Relaxed structures: P-1 CaGe2O5(100) on P43212 SiO2(001)

3 cells of CaGe2O5(100) on 2 of SiO2(001), with [011] along [100]; the film is strained by +4.9% and −1.9% in the plane and −0.5% along its normal. The learned potential PET-MAD placed the film on the substrate, for up to three pairs of terminations. DFT then relaxed up to 6 Å on each side of the interface, with the rest of the substrate held and the rest of the film rigid, and the same atoms of each slab alone.

The interface (24 Ca, 48 Ge, 228 O and 54 Si atoms), relaxed in r2SCAN+rVV10:
354
Lattice="7.5179 0 0 0 15.0357 0 0 0 53.76" pbc="T T F"
O 5.362 2.46 7.303
O 5.362 9.978 7.303
O 1.408 6.568 7.609
O 4.327 6.55 7.624
O 1.408 14.086 7.609
O 4.327 14.068 7.624
Si 0.092 6.738 8.43
Si 3.007 6.715 8.377
Si 3.007 14.232 8.377
Si 0.092 14.256 8.43
Si 6.203 2.048 8.479
Si 6.203 9.566 8.479
O 6.999 0.648 8.707
O 6.999 8.166 8.707
O 2.707 0.671 9.071
O 2.707 8.188 9.071
O 6.93 5.551 9.185
O 6.93 13.069 9.185
O 2.679 5.613 9.582
O 2.679 13.131 9.582
O 6.626 2.971 9.723
O 6.626 10.489 9.723
O 2.98 3.033 10.168
O 2.98 10.551 10.168
Si 6.444 4.473 10.326
Si 6.444 11.991 10.326
Si 2.875 1.45 10.451
Si 2.875 8.968 10.451
Si 3.311 4.554 10.6
Si 3.311 12.072 10.6
O 4.925 4.738 10.757
O 4.925 12.256 10.757
O 4.233 0.964 11.203
O 4.233 8.482 11.203
O 1.582 1.106 11.36
O 1.582 8.623 11.36
O 7.46 4.637 11.551
O 7.46 12.155 11.551
O 2.582 4.826 12.028
O 2.582 12.344 12.028
O 6.636 0.861 12.144
O 6.636 8.379 12.144
Si 0.655 0.649 12.587
Si 5.082 0.899 12.572
Si 1.095 5.084 12.607
Si 0.655 8.167 12.587
Si 5.082 8.417 12.572
Si 1.095 12.602 12.607
O 0.88 6.628 13.009
O 0.88 14.146 13.009
O 4.701 7.082 13.386
O 4.701 14.6 13.386
O 4.783 2.212 13.46
O 4.783 9.73 13.46
O 1.024 1.547 13.855
O 0.942 4.195 13.93
O 1.024 9.065 13.855
O 0.942 11.713 13.93
O 4.639 4.649 14.307
O 4.639 12.167 14.307
Si 1.319 2.858 14.742
Si 4.401 3.117 14.732
Si 4.659 6.199 14.723
Si 1.319 10.376 14.742
Si 4.401 10.635 14.732
Si 4.659 13.717 14.723
O 2.869 2.878 15.157
O 2.869 10.396 15.157
O 3.323 6.575 15.534
O 3.323 14.093 15.534
O 5.971 6.494 15.609
O 5.971 14.011 15.609
O 5.306 2.735 16.004
O 5.306 10.253 16.004
O 0.436 2.817 16.079
O 0.436 10.334 16.079
O 0.89 6.638 16.456
O 0.89 14.155 16.456
Si 6.617 2.44 16.891
Si 2.44 6.617 16.871
Si 6.876 6.876 16.881
Si 6.617 9.958 16.891
Si 2.44 14.135 16.871
Si 6.876 14.394 16.881
O 6.638 0.89 17.306
O 6.638 8.408 17.306
O 2.817 0.436 17.683
O 2.817 7.954 17.683
O 2.735 5.306 17.758
O 2.735 12.823 17.758
O 6.575 3.323 18.228
O 6.494 5.971 18.153
O 6.575 10.841 18.228
O 6.494 13.489 18.153
O 2.878 2.869 18.605
O 2.878 10.387 18.605
Si 2.858 1.319 19.02
Si 3.117 4.401 19.03
Si 6.199 4.659 19.04
Si 2.858 8.837 19.02
Si 3.117 11.918 19.03
Si 6.199 12.177 19.04
O 4.649 4.639 19.455
O 4.649 12.157 19.455
O 4.195 0.942 19.832
O 4.195 8.46 19.832
O 1.547 1.024 19.907
O 1.547 8.542 19.907
O 2.212 4.783 20.302
O 2.212 12.301 20.302
O 7.082 4.701 20.377
O 7.082 12.219 20.377
O 6.628 0.88 20.753
O 6.628 8.398 20.753
Si 0.896 12.671 21.108
Si 0.649 0.695 21.155
Si 5.046 0.654 21.194
Si 0.915 5.162 21.167
Si 0.652 8.265 21.247
Si 5.07 8.252 21.15
O 0.881 14.202 21.544
O 0.93 6.714 21.604
O 4.694 6.798 21.764
O 4.68 14.177 21.771
O 4.674 9.477 22.116
O 1.273 1.593 22.305
O 4.63 1.692 22.376
O 1.16 4.317 22.5
O 0.977 11.959 22.541
O 0.949 9.227 22.568
O 4.644 4.25 22.741
Si 4.833 5.833 23.058
Si 1.243 2.899 23.23
Si 4.426 13.404 23.21
O 4.835 11.816 23.263
Si 4.332 2.843 23.475
O 6.379 6.061 23.528
Si 4.515 10.224 23.522
O 2.87 13.406 23.71
Si 1.39 12.771 23.898
O 2.731 2.823 23.97
O 7.369 2.791 23.977
Si 1.38 9.918 24.026
O 3 9.941 24.04
O 3.678 6.233 24.113
O 5.309 14.303 24.221
O 0.433 13.958 24.383
O 5.575 9.557 24.544
O 1.135 11.429 24.816
O 5.036 2.615 24.932
Si 7.07 5.9 24.994
O 1.161 6.092 25.002
Si 6.625 14.521 25.146
O 0.545 9.085 25.162
Si 6.723 2.686 25.495
Si 2.734 6.244 25.452
O 6.835 0.976 25.641
O 6.47 4.551 25.655
Si 6.511 8.841 25.67
O 6.364 7.212 25.774
O 3.138 7.734 26.064
O 0.833 3.006 26.221
Ca 3.162 2.753 26.39
O 6.41 13.461 26.383
O 3.216 5.092 26.477
O 6.155 9.556 27.071
Ca 0.185 11.374 27.251
O 6.257 2.812 27.501
Ca 5.117 6.19 27.479
Ge 2.667 8.669 27.505
O 2.395 10.423 27.521
O 4.776 0.473 27.639
O 3.859 12.784 27.572
Ge 0.241 3.797 27.67
Ge 5.232 13.817 27.694
O 7.399 5.485 27.847
O 1.159 7.947 27.91
O 3.907 2.816 28.55
O 4.015 8.226 28.565
O 1.401 12.721 28.569
Ge 3.077 11.678 28.832
Ge 5.457 1.68 28.863
O 1.417 3.331 28.873
O 6.373 7.522 28.921
O 6.391 13.284 28.923
Ge 5.615 9.192 28.959
Ge 0.523 6.718 29.091
O 7.132 0.77 29.153
O 4.691 10.794 29.153
Ge 3.007 4.2 29.308
O 2.223 5.841 29.308
Ge 0.5 14.169 29.257
O 7.135 10.244 29.4
O 1.991 0.203 29.49
O 4.603 5.224 29.511
O 4.702 0.709 30.303
O 6.113 2.918 30.337
O 2.283 10.658 30.271
O 3.603 12.957 30.38
O 7.386 5.539 30.472
Ge 0.84 9.682 30.537
Ge 3.306 14.689 30.519
Ge 5.885 4.648 30.591
O 1.093 7.938 30.567
Ca 0.876 2.017 30.67
Ca 3.471 7.183 30.679
Ca 5.884 11.98 30.73
O 5.383 8.723 30.899
O 2.982 3.541 30.998
O 0.456 13.574 30.99
O 2.795 0.301 32.105
O 5.277 5.309 32.118
O 0.29 10.362 32.091
Ca 4.75 1.876 32.306
Ca 7.256 6.888 32.306
Ca 2.245 11.9 32.306
Ge 2.363 4.333 32.448
Ge 4.869 9.345 32.448
Ge 7.375 14.357 32.448
O 7.133 1.06 32.512
O 2.121 6.072 32.512
O 4.627 11.084 32.512
O 0.869 3.45 32.663
O 3.375 8.462 32.663
O 5.881 13.474 32.663
O 3.563 3.792 33.616
O 6.069 8.804 33.616
O 1.058 13.816 33.616
O 6.029 3.168 33.676
O 1.017 8.18 33.676
O 3.523 13.192 33.676
Ge 0.124 2.292 33.972
Ge 5.134 4.797 33.972
Ge 2.63 7.304 33.972
Ge 0.122 9.809 33.972
Ge 5.136 12.316 33.972
Ge 2.629 14.82 33.972
O 4.2 0.79 34.329
O 1.736 1.413 34.266
O 6.706 5.802 34.329
O 4.242 6.425 34.266
O 1.694 10.814 34.329
O 6.747 11.436 34.266
O 6.894 1.132 35.28
O 1.882 6.144 35.28
O 4.388 11.156 35.28
O 0.63 3.52 35.431
O 3.136 8.532 35.431
O 5.642 13.544 35.431
Ge 5.401 0.247 35.496
Ge 0.389 5.259 35.496
Ge 2.895 10.271 35.496
Ca 3.019 2.701 35.638
Ca 5.525 7.713 35.638
Ca 0.513 12.725 35.638
O 5.01 4.256 35.831
O 7.516 9.268 35.831
O 2.504 14.28 35.831
O 4.849 0.958 37.02
O 7.355 5.97 37.02
O 2.343 10.982 37.02
Ca 6.842 2.508 37.213
Ca 1.83 7.52 37.213
Ca 4.336 12.532 37.213
O 1.707 1.693 37.419
Ge 4.455 4.966 37.355
O 4.213 6.705 37.419
Ge 6.96 9.978 37.355
O 6.718 11.717 37.419
Ge 1.948 14.99 37.355
O 2.961 4.082 37.57
O 5.467 9.094 37.57
O 0.455 14.106 37.57
O 5.655 4.425 38.523
O 0.643 9.437 38.523
O 3.149 14.449 38.523
O 0.603 3.801 38.583
O 3.108 8.813 38.583
O 5.614 13.825 38.583
Ge 4.72 0.417 38.879
Ge 2.215 2.924 38.879
Ge 7.226 5.429 38.879
Ge 4.721 7.936 38.879
Ge 2.214 10.441 38.879
Ge 7.227 12.948 38.879
O 6.291 1.423 39.236
O 3.827 2.045 39.173
O 1.279 6.435 39.236
O 6.333 7.057 39.173
O 3.785 11.447 39.236
O 1.321 12.069 39.173
O 1.467 1.764 40.187
O 3.973 6.776 40.187
O 6.479 11.788 40.187
O 2.722 4.152 40.338
O 5.228 9.165 40.338
O 0.216 14.176 40.338
Ge 7.492 0.88 40.403
Ge 2.48 5.892 40.403
Ge 4.986 10.904 40.403
Ca 5.111 3.333 40.545
Ca 0.099 8.345 40.545
Ca 2.605 13.357 40.545
O 7.101 4.888 40.737
O 2.089 9.9 40.737
O 4.595 14.912 40.737
O 6.888 1.624 41.862
O 1.876 6.636 41.862
O 4.382 11.648 41.862
Ca 1.54 3.131 42.142
Ca 4.046 8.143 42.142
Ca 6.551 13.155 42.142
Ge 4.03 0.52 42.324
Ge 6.535 5.532 42.324
Ge 1.524 10.544 42.324
O 3.814 2.263 42.392
O 6.32 7.274 42.392
O 1.308 12.286 42.392
O 5.115 4.515 42.561
O 0.103 9.527 42.561
O 2.609 14.539 42.561
O 0.313 4.977 43.415
O 2.819 9.989 43.415
O 5.325 15.001 43.415
Ge 6.915 1.037 43.58
Ge 1.903 6.049 43.58
Ge 4.409 11.061 43.58
O 2.662 4.39 43.755
O 5.168 9.402 43.755
O 0.156 14.414 43.755
O 1.014 1.862 43.911
O 3.52 6.873 43.911
O 6.026 11.885 43.911
Ge 4.362 3.483 44.032
Ge 6.868 8.495 44.032
Ge 1.856 13.507 44.032
O 6.02 2.455 44.258
O 1.008 7.467 44.258
O 3.514 12.479 44.258
O 3.618 2.261 45.148
O 6.124 7.273 45.148
O 1.112 12.285 45.148
O 5.058 4.733 45.262
O 0.046 9.745 45.262
O 2.552 14.757 45.262
Ge 2.065 1.462 45.353
Ca 7.376 3.726 45.446
Ge 4.571 6.474 45.353
Ca 2.364 8.738 45.446
Ge 7.077 11.486 45.353
Ca 4.87 13.75 45.446
O 1.049 2.173 46.525
O 3.555 7.185 46.525
O 6.061 12.197 46.525

The strained slab of P-1 CaGe2O5(100) alone (24 Ca, 48 Ge and 120 O atoms), relaxed in r2SCAN+rVV10:
192
Lattice="7.5179 0 0 0 15.0357 0 0 0 33.6" pbc="T T F"
O 1.3 3.185 6.711
O 3.806 8.197 6.712
O 6.312 13.209 6.712
Ca 2.496 1.602 7.748
Ca 5.002 6.614 7.748
Ca 7.508 11.626 7.748
Ge 0.276 3.882 7.881
Ge 2.781 8.894 7.881
Ge 5.287 13.906 7.881
O 4.82 0.618 7.954
O 7.326 5.63 7.954
O 2.314 10.642 7.954
O 6.237 3.098 8.094
O 1.225 8.11 8.094
O 3.731 13.122 8.095
O 3.826 2.87 8.974
O 6.331 7.882 8.974
O 1.319 12.894 8.974
Ge 5.503 1.857 9.193
Ge 0.49 6.868 9.193
Ge 2.996 11.88 9.194
O 1.312 3.491 9.333
O 3.818 8.503 9.333
O 6.324 13.514 9.333
O 7.199 0.953 9.464
O 2.186 5.965 9.464
O 4.693 10.977 9.464
Ge 2.94 4.301 9.639
Ge 5.445 9.313 9.639
Ge 0.433 14.325 9.639
O 2.031 0.355 9.79
O 4.537 5.367 9.79
O 7.043 10.379 9.79
O 4.744 0.829 10.655
O 7.251 5.841 10.655
O 2.238 10.853 10.655
O 6.045 3.07 10.829
O 1.033 8.082 10.828
O 3.539 13.094 10.828
Ge 5.836 4.813 10.881
Ge 0.823 9.825 10.88
Ge 3.329 14.837 10.881
Ca 0.805 2.192 11.086
Ca 3.311 7.204 11.086
Ca 5.817 12.215 11.086
O 2.965 3.735 11.368
O 5.47 8.747 11.368
O 0.458 13.759 11.368
O 2.779 0.454 12.459
O 5.285 5.466 12.459
O 0.273 10.478 12.459
Ca 4.728 2.016 12.682
Ca 7.234 7.027 12.682
Ca 2.222 12.039 12.682
Ge 2.341 4.473 12.824
Ge 4.846 9.485 12.824
Ge 7.353 14.497 12.824
O 7.111 1.2 12.888
O 2.099 6.212 12.888
O 4.605 11.224 12.888
O 0.847 3.59 13.04
O 3.353 8.601 13.04
O 5.859 13.613 13.04
O 3.541 3.932 13.993
O 6.047 8.944 13.993
O 1.035 13.956 13.993
O 6.006 3.308 14.053
O 0.995 8.32 14.053
O 3.501 13.332 14.053
Ge 0.101 2.432 14.348
Ge 5.112 4.936 14.348
Ge 2.607 7.444 14.348
Ge 0.1 9.948 14.348
Ge 5.113 12.455 14.348
Ge 2.606 14.96 14.348
O 1.713 1.552 14.642
O 4.219 6.564 14.642
O 6.725 11.576 14.642
O 4.177 0.93 14.706
O 6.683 5.942 14.706
O 1.671 10.954 14.706
O 6.871 1.272 15.657
O 1.86 6.284 15.657
O 4.365 11.296 15.657
O 0.608 3.66 15.807
O 3.114 8.672 15.807
O 5.62 13.684 15.807
Ge 5.378 0.387 15.873
Ge 0.366 5.399 15.873
Ge 2.873 10.411 15.873
Ca 2.997 2.841 16.015
Ca 5.503 7.853 16.015
Ca 0.491 12.864 16.015
O 4.987 4.395 16.207
O 7.493 9.407 16.207
O 2.482 14.419 16.207
O 4.826 1.098 17.397
O 7.332 6.11 17.397
O 2.321 11.122 17.397
Ca 6.82 2.648 17.589
Ca 1.808 7.66 17.589
Ca 4.314 12.672 17.589
Ge 1.926 0.094 17.731
Ge 4.432 5.106 17.731
Ge 6.938 10.118 17.731
O 1.684 1.833 17.795
O 4.19 6.845 17.795
O 6.696 11.857 17.795
O 2.938 4.222 17.947
O 5.444 9.234 17.947
O 0.432 14.246 17.947
O 5.633 4.565 18.899
O 0.621 9.576 18.899
O 3.127 14.588 18.899
O 0.58 3.941 18.96
O 3.086 8.953 18.96
O 5.592 13.965 18.96
Ge 4.698 0.557 19.255
Ge 2.193 3.064 19.255
Ge 7.204 5.569 19.255
Ge 4.699 8.076 19.255
Ge 2.192 10.581 19.255
Ge 7.205 13.088 19.255
O 3.805 2.185 19.549
O 6.311 7.197 19.549
O 1.299 12.209 19.549
O 6.269 1.563 19.613
O 1.257 6.575 19.613
O 3.763 11.587 19.613
O 1.445 1.904 20.564
O 3.951 6.916 20.564
O 6.457 11.928 20.564
O 2.7 4.292 20.714
O 5.205 9.304 20.714
O 0.194 14.316 20.714
Ge 7.47 1.02 20.779
Ge 2.458 6.032 20.779
Ge 4.964 11.043 20.779
Ca 5.088 3.473 20.921
Ca 0.076 8.485 20.921
Ca 2.582 13.497 20.921
O 4.573 0.016 21.114
O 7.079 5.028 21.114
O 2.067 10.04 21.114
O 6.865 1.764 22.238
O 1.853 6.776 22.238
O 4.359 11.788 22.238
Ca 1.517 3.271 22.519
Ca 4.023 8.283 22.519
Ca 6.529 13.295 22.519
Ge 4.007 0.66 22.701
Ge 6.513 5.672 22.701
Ge 1.501 10.684 22.701
O 3.792 2.402 22.769
O 6.298 7.414 22.769
O 1.286 12.426 22.769
O 5.093 4.655 22.937
O 0.081 9.667 22.937
O 2.587 14.679 22.937
O 5.303 0.105 23.791
O 0.291 5.117 23.791
O 2.797 10.129 23.791
Ge 6.892 1.177 23.957
Ge 1.881 6.189 23.957
Ge 4.387 11.201 23.957
O 2.64 4.53 24.132
O 5.146 9.542 24.132
O 0.134 14.554 24.132
O 0.992 2.001 24.288
O 3.498 7.013 24.288
O 6.003 12.025 24.288
Ge 4.34 3.623 24.408
Ge 6.846 8.635 24.408
Ge 1.834 13.647 24.408
O 5.997 2.595 24.634
O 0.986 7.607 24.634
O 3.492 12.619 24.634
O 3.596 2.401 25.524
O 6.102 7.413 25.524
O 1.09 12.425 25.524
O 5.036 4.873 25.639
O 0.024 9.885 25.639
O 2.53 14.897 25.639
Ge 2.043 1.602 25.729
Ge 4.549 6.614 25.729
Ge 7.055 11.626 25.729
Ca 7.354 3.866 25.822
Ca 2.342 8.877 25.822
Ca 4.848 13.889 25.822
O 1.026 2.313 26.901
O 3.532 7.324 26.901
O 6.038 12.336 26.901

The interface (24 Ca, 48 Ge, 228 O and 54 Si atoms), relaxed in r2SCAN+rVV10:
354
Lattice="7.5179 0 0 0 15.0357 0 0 0 53.76" pbc="T T F"
O 5.375 6.281 7.132
O 5.375 13.799 7.132
O 0.592 6.908 7.508
O 0.592 14.426 7.508
Si 6.454 6.85 8.046
Si 6.454 14.368 8.046
Si 1.914 6.713 8.315
Si 1.914 14.231 8.315
O 0.964 2.485 8.535
O 0.964 10.003 8.535
O 6.214 0.905 8.578
O 6.214 8.423 8.578
O 2.409 5.284 8.738
O 2.409 12.802 8.738
O 2.803 0.404 8.777
O 2.803 7.922 8.777
Si 7.017 2.239 8.871
Si 7.017 9.757 8.871
O 6.081 3.348 9.534
O 6.764 6.007 9.46
O 6.081 10.866 9.534
O 6.764 13.525 9.46
O 3.204 2.929 9.751
O 3.204 10.447 9.751
Si 3.009 4.482 10.049
Si 3.009 12 10.049
Si 2.874 1.401 10.082
Si 2.874 8.919 10.082
Si 6.018 4.818 10.25
Si 6.018 12.335 10.25
O 4.439 5.111 10.46
O 4.439 12.629 10.46
O 4.156 0.876 10.909
O 4.156 8.394 10.909
O 1.549 1.097 10.973
O 1.549 8.615 10.973
O 1.935 4.715 11.221
O 1.935 12.232 11.221
O 6.809 4.719 11.662
O 6.809 12.237 11.662
O 6.627 0.901 11.785
O 6.627 8.418 11.785
Si 0.643 0.648 12.239
Si 5.066 0.898 12.224
Si 0.643 8.166 12.239
Si 5.066 8.415 12.224
Si 0.752 5.071 12.26
Si 0.752 12.588 12.26
O 0.88 6.628 12.664
O 0.88 14.146 12.664
O 4.701 7.082 13.04
O 4.701 14.6 13.04
O 4.783 2.212 13.115
O 4.783 9.73 13.115
O 1.024 1.547 13.51
O 1.024 9.065 13.51
O 0.942 4.195 13.585
O 0.942 11.713 13.585
O 4.639 4.649 13.962
O 4.639 12.167 13.962
Si 1.319 2.858 14.397
Si 4.401 3.117 14.387
Si 4.659 6.199 14.377
Si 1.319 10.376 14.397
Si 4.401 10.635 14.387
Si 4.659 13.717 14.377
O 2.869 2.878 14.812
O 2.869 10.396 14.812
O 3.323 6.575 15.189
O 3.323 14.093 15.189
O 5.971 6.494 15.264
O 5.971 14.011 15.264
O 5.306 2.735 15.659
O 0.436 2.817 15.734
O 0.436 10.334 15.734
O 5.306 10.253 15.659
O 0.89 6.638 16.111
O 0.89 14.155 16.111
Si 6.617 2.44 16.546
Si 2.44 6.617 16.526
Si 6.876 6.876 16.536
Si 6.617 9.958 16.546
Si 2.44 14.135 16.526
Si 6.876 14.394 16.536
O 6.638 0.89 16.961
O 6.638 8.408 16.961
O 2.817 0.436 17.338
O 2.817 7.954 17.338
O 2.735 5.306 17.413
O 2.735 12.823 17.413
O 6.494 5.971 17.808
O 6.494 13.489 17.808
O 6.575 3.323 17.883
O 6.575 10.841 17.883
O 2.878 2.869 18.26
O 2.878 10.387 18.26
Si 2.858 1.319 18.675
Si 3.117 4.401 18.685
Si 6.199 4.659 18.694
Si 2.858 8.837 18.675
Si 3.117 11.918 18.685
Si 6.199 12.177 18.694
O 4.649 4.639 19.11
O 4.649 12.157 19.11
O 4.195 0.942 19.487
O 4.195 8.46 19.487
O 1.547 1.024 19.561
O 1.547 8.542 19.561
O 7.082 4.701 20.031
O 2.212 4.783 19.957
O 7.082 12.219 20.031
O 2.212 12.301 19.957
O 6.628 0.88 20.408
O 6.628 8.398 20.408
Si 0.647 0.649 20.843
Si 5.087 0.999 20.823
Si 0.903 5.107 20.817
Si 0.661 8.183 20.836
Si 5.069 8.672 20.829
Si 0.896 12.585 20.857
O 0.887 6.647 21.242
O 0.877 14.147 21.281
O 4.824 2.486 21.37
O 4.915 10.174 21.466
O 4.387 7.633 21.887
O 4.756 14.88 21.927
O 4.227 4.958 22.045
O 1.22 9.107 22.015
O 1.055 1.552 22.127
O 0.985 4.199 22.127
O 0.903 11.709 22.202
Si 4.43 3.45 22.577
Si 4.503 6.342 22.842
Si 1.476 2.901 22.921
Si 4.602 10.84 22.932
Si 1.457 10.391 22.969
O 5.035 12.437 23.014
O 3.057 2.9 23.229
O 6.059 6.302 23.264
O 3.028 10.658 23.264
Si 4.705 14.012 23.297
O 5.629 3.372 23.645
O 3.164 14.023 23.824
O 5.46 9.985 23.998
O 3.561 6.314 24.152
O 0.962 6.479 24.155
O 0.719 3.019 24.331
O 0.585 10.027 24.264
O 5.632 14.773 24.442
Si 6.938 6.46 24.589
Si 6.758 3.426 24.782
Si 6.718 9.565 24.93
Si 2.023 13.965 24.925
Si 2.277 6.761 25.064
O 6.605 7.943 25.22
O 1.106 12.75 25.151
O 6.701 4.975 25.403
O 2.458 8.207 25.644
O 1.832 0.199 25.822
Si 5.659 0.629 25.833
O 6.373 2.162 25.772
O 4.171 1.191 26.18
O 6.653 10.499 26.271
O 2.07 5.712 26.37
O 6.256 14.817 27.082
Ca 0.473 13.05 27.335
Ge 2.983 0.541 27.359
Ca 5.36 3.014 27.72
Ge 0.857 5.548 27.666
O 7.008 6.62 27.73
Ca 3.101 8.044 27.665
Ge 5.689 10.486 27.73
O 4.273 11.457 27.739
O 2.822 13.817 27.661
O 1.716 1.578 27.895
O 0.249 3.921 27.854
O 5.266 8.793 27.867
O 4.288 1.035 28.71
O 4.497 6.532 28.681
O 1.845 11.669 28.67
O 6.776 1.805 28.916
O 6.885 11.154 28.858
Ge 3.494 12.67 28.948
Ge 5.91 0.148 29.028
O 1.944 6.161 28.958
Ge 6.087 7.589 29.001
Ge 0.919 2.651 29.056
O 2.727 3.625 29.215
O 0.159 8.645 29.312
O 5.1 13.531 29.279
Ge 3.503 5.231 29.422
Ge 0.958 10.283 29.366
O 0 14.192 29.438
O 2.529 9.198 29.596
O 5.073 4.148 29.667
O 2.667 13.713 30.38
O 0.356 3.803 30.501
O 6.614 6.461 30.528
O 5.239 8.681 30.452
O 4.048 11.453 30.547
O 1.492 1.435 30.584
Ge 1.237 14.719 30.59
Ca 3.8 2.124 30.714
Ge 6.389 4.714 30.694
Ge 3.842 9.722 30.675
Ca 1.358 7.361 30.846
Ca 6.327 12.414 30.805
O 5.795 0.649 30.978
O 3.438 5.866 31.117
O 0.887 10.852 31.086
O 5.802 4.075 32.233
O 3.231 9.056 32.21
O 0.703 14.069 32.171
Ca 0.193 2.489 32.406
Ca 5.205 7.501 32.406
Ca 2.699 12.513 32.406
Ge 5.323 0.032 32.548
Ge 2.817 5.043 32.548
Ge 0.311 10.055 32.548
O 2.575 3.304 32.611
O 0.07 8.316 32.611
O 5.081 13.328 32.611
O 3.829 0.915 32.763
O 1.324 5.927 32.763
O 6.335 10.939 32.763
O 6.524 0.573 33.716
O 4.018 5.585 33.716
O 1.512 10.597 33.716
O 1.471 1.196 33.776
O 6.483 6.208 33.776
O 3.977 11.22 33.776
Ge 3.084 2.073 34.072
Ge 5.589 4.58 34.072
Ge 0.578 7.085 34.072
Ge 3.083 9.592 34.072
Ge 5.59 12.097 34.072
Ge 0.577 14.604 34.072
O 4.696 2.952 34.366
O 7.16 3.574 34.429
O 2.19 7.964 34.366
O 4.654 8.586 34.429
O 7.202 12.976 34.366
O 2.148 13.598 34.429
O 2.336 3.233 35.38
O 7.348 8.245 35.38
O 4.842 13.257 35.38
O 3.591 0.845 35.531
O 1.085 5.857 35.531
O 6.097 10.869 35.531
Ge 0.843 4.118 35.596
Ge 5.855 9.13 35.596
Ge 3.349 14.141 35.596
Ca 5.979 1.664 35.738
Ca 3.473 6.676 35.738
Ca 0.968 11.688 35.738
O 0.452 0.109 35.93
O 5.464 5.121 35.93
O 2.958 10.133 35.93
O 0.291 3.406 37.12
O 5.303 8.418 37.12
O 2.797 13.43 37.12
Ca 2.285 1.857 37.312
Ca 7.297 6.868 37.312
Ca 4.791 11.88 37.312
O 4.667 2.672 37.518
Ge 4.909 4.411 37.455
O 2.161 7.684 37.518
Ge 2.403 9.423 37.455
O 7.173 12.696 37.518
Ge 7.415 14.435 37.455
O 5.921 0.283 37.67
O 3.415 5.295 37.67
O 0.909 10.306 37.67
O 6.11 4.952 38.623
O 3.604 9.964 38.623
O 1.098 14.976 38.623
O 3.563 0.564 38.683
O 1.057 5.576 38.683
O 6.069 10.588 38.683
Ge 5.176 1.44 38.978
Ge 0.163 3.947 38.978
Ge 2.67 6.452 38.978
Ge 5.175 8.959 38.978
Ge 0.164 11.464 38.978
Ge 2.669 13.971 38.978
O 6.788 2.32 39.272
O 1.734 2.942 39.336
O 4.282 7.332 39.272
O 6.746 7.954 39.336
O 1.776 12.344 39.272
O 4.24 12.966 39.336
O 4.428 2.6 40.287
O 1.922 7.612 40.287
O 6.934 12.624 40.287
O 5.682 0.212 40.437
O 3.176 5.224 40.437
O 0.67 10.236 40.437
Ge 2.935 3.485 40.503
Ge 0.429 8.497 40.503
Ge 5.441 13.509 40.503
Ca 0.553 1.032 40.645
Ca 5.565 6.043 40.645
Ca 3.059 11.055 40.645
O 0.038 4.489 40.837
O 5.05 9.501 40.837
O 2.544 14.512 40.837
O 2.33 2.741 41.962
O 7.342 7.753 41.962
O 4.836 12.764 41.962
Ca 4.5 1.234 42.242
Ca 1.994 6.246 42.242
Ca 7.006 11.258 42.242
Ge 6.99 3.845 42.424
Ge 4.484 8.857 42.424
Ge 1.978 13.869 42.424
O 6.774 2.102 42.492
O 4.268 7.114 42.492
O 1.762 12.126 42.492
O 5.569 4.862 42.66
O 3.063 9.874 42.66
O 0.558 14.886 42.66
O 0.767 4.399 43.514
O 5.779 9.411 43.514
O 3.273 14.423 43.514
Ge 2.357 3.328 43.68
Ge 7.369 8.34 43.68
Ge 4.863 13.352 43.68
O 3.116 4.987 43.855
O 0.611 9.999 43.855
O 5.622 15.011 43.855
O 3.974 2.503 44.011
O 1.468 7.515 44.011
O 6.48 12.527 44.011
Ge 7.323 0.882 44.131
Ge 4.817 5.894 44.131
Ge 2.311 10.906 44.131
O 1.462 1.91 44.357
O 6.474 6.922 44.357
O 3.968 11.934 44.357
O 6.579 2.104 45.248
O 4.073 7.116 45.248
O 1.567 12.127 45.248
O 5.513 4.644 45.362
O 3.006 9.656 45.362
O 0.501 14.668 45.362
Ca 2.818 0.639 45.546
Ge 5.026 2.903 45.452
Ca 0.313 5.651 45.546
Ge 2.52 7.915 45.452
Ca 5.325 10.663 45.546
Ge 0.014 12.926 45.452
O 4.009 2.192 46.624
O 1.503 7.204 46.624
O 6.515 12.216 46.624
